Relaxed structures: Ba5RhAu2

Films of Ba5RhAu2 were cut with (010) or (100) faces. Each has the bulk's composition, and bare surfaces. Indices refer to the conventional cell of the ordered crystal (Pbam). The in-plane lattice was held at the bulk's, and all atoms relaxed.

Ba5RhAu2 (Pbam), relaxed in PBEsol:
{"group": "Pbam", "cell": {"a": 9.019, "b": 13.381, "c": 4.636}, "sites": [["Au", "4h", 0.0525, 0.8277, 0.5], ["Ba", "2a", 0, 0, 0], ["Ba", "4g", 0.1568, 0.306, 0], ["Ba", "4h", 0.1736, 0.5837, 0.5], ["Rh", "2c", 0, 0.5, 0]]}

The (010) surface of Ba5RhAu2 (Pbam), 13.4 Å film, relaxed in r2SCAN:
16
Lattice="4.727 0 0 0 9.2368 0 0 0 24.8843" pbc="T T F"
Ba 2.364 1.381 6.038
Ba 0 6.945 7.14
Rh 0 0.568 7.857
Ba 0 3.314 9.083
Au 2.364 5.775 9.321
Ba 2.364 9.131 9.812
Au 2.364 3.633 11.529
Ba 0 6.201 11.79
Ba 0 1.582 13.094
Au 2.364 8.251 13.355
Ba 2.364 4.513 15.072
Au 2.364 1.157 15.563
Ba 0 7.932 15.801
Rh 0 5.186 17.027
Ba 0 2.327 17.745
Ba 2.364 5.999 18.847

The (010) surface of Ba5RhAu2 (Pbam), 13.4 Å film, relaxed in PBEsol:
16
Lattice="4.6356 0 0 0 9.0187 0 0 0 24.8843" pbc="T T F"
Ba 2.318 1.348 6.155
Ba 0 6.762 7.237
Rh 0 0.549 7.94
Ba 0 3.243 9.157
Au 2.318 5.642 9.373
Ba 2.318 8.924 9.884
Au 2.318 3.547 11.533
Ba 0 6.059 11.808
Ba 0 1.549 13.076
Au 2.318 8.057 13.351
Ba 2.318 4.415 15.001
Au 2.318 1.132 15.511
Ba 0 7.752 15.727
Rh 0 5.059 16.944
Ba 0 2.253 17.647
Ba 2.318 5.858 18.729

The (100) surface of Ba5RhAu2 (Pbam), 9.0 Å film, relaxed in r2SCAN:
16
Lattice="13.6615 0 0 0 4.727 0 0 0 20.6415" pbc="T T F"
Ba 12.29 2.364 6.368
Ba 2.666 0 6.855
Ba 7.043 0 7.319
Rh 13.617 0 7.969
Au 9.316 2.364 8.003
Au 4.733 2.364 8.537
Ba 11.016 0 9.683
Ba 0.796 2.364 9.752
Ba 7.627 2.364 10.889
Ba 4.185 0 10.958
Au 11.564 2.364 12.105
Au 2.485 2.364 12.638
Rh 6.786 0 12.673
Ba 0.212 0 13.323
Ba 9.497 0 13.787
Ba 5.46 2.364 14.273

The (100) surface of Ba5RhAu2 (Pbam), 9.0 Å film, relaxed in PBEsol:
16
Lattice="13.3818 0 0 0 4.6356 0 0 0 20.6415" pbc="T T F"
Ba 12.036 2.318 6.443
Ba 2.625 0 6.939
Ba 6.891 0 7.383
Rh 13.338 0 8.021
Au 9.128 2.318 8.028
Au 4.641 2.318 8.559
Ba 10.779 0 9.699
Ba 0.781 2.318 9.79
Ba 4.088 0 10.942
Ba 7.472 2.318 10.852
Au 11.332 2.318 12.082
Rh 6.647 0 12.62
Au 2.437 2.318 12.614
Ba 0.2 0 13.259
Ba 9.316 0 13.703
Ba 5.345 2.318 14.198
